Relaxed crystal structures

CaV2O4 (Pnma), relaxed in r2SCAN+rVV10:
{"group": "Pnma", "cell": {"a": 9.166, "b": 2.992, "c": 10.628}, "sites": [["Ca", "4c", 0.2436, 0.25, 0.1546], ["V", "4c", 0.0661, 0.25, 0.3885], ["V", "4c", 0.0816, 0.25, 0.8952], ["O", "4c", 0.0829, 0.25, 0.5727], ["O", "4c", 0.2905, 0.25, 0.8376], ["O", "4c", 0.3835, 0.25, 0.5254], ["O", "4c", 0.4788, 0.25, 0.2806]]}

Y2V2O7 (Fd-3m), relaxed in r2SCAN+rVV10:
{"group": "Fd-3m", "origin": 2, "cell": {"a": 9.973}, "sites": [["Y", "16c", 0, 0, 0], ["V", "16d", 0.5, 0.5, 0.5], ["O", "8a", 0.125, 0.125, 0.125], ["O", "48f", 0.4202, 0.125, 0.125]]}

Ta2VO6 (P42/mnm), relaxed in r2SCAN+rVV10:
{"group": "P4_2/mnm", "cell": {"a": 4.759, "c": 9.088}, "sites": [["Ta", "4e", 0, 0, 0.3304], ["V", "2a", 0, 0, 0], ["O", "4f", 0.3106, 0.3106, 0], ["O", "8j", 0.2959, 0.2959, 0.3258]]}

Zn2VO4 (Imma), relaxed in r2SCAN+rVV10:
{"group": "Imma", "cell": {"a": 5.884, "b": 5.926, "c": 8.391}, "sites": [["Zn", "4a", 0, 0, 0], ["Zn", "4e", 0, 0.25, 0.618], ["V", "4c", 0.25, 0.25, 0.25], ["O", "8h", 0, 0.0252, 0.2536], ["O", "8i", 0.2389, 0.25, 0.027]]}

Zn2VO4 (P4122), relaxed in r2SCAN+rVV10:
{"group": "P4_122", "cell": {"a": 5.983, "c": 8.178}, "sites": [["Zn", "4a", 0, 0.2452, 0], ["Zn", "4c", 0.2506, 0.2506, 0.375], ["V", "4b", 0.5, 0.2417, 0], ["O", "8d", 0.9694, 0.7345, 0.2444], ["O", "8d", 0.512, 0.2667, 0.2311]]}

V2WO6 (P42/mnm), relaxed in r2SCAN+rVV10:
{"group": "P4_2/mnm", "cell": {"a": 4.624, "c": 8.789}, "sites": [["V", "4e", 0, 0, 0.3331], ["W", "2a", 0, 0, 0], ["O", "4f", 0.2923, 0.2923, 0], ["O", "8j", 0.299, 0.299, 0.3391]]}
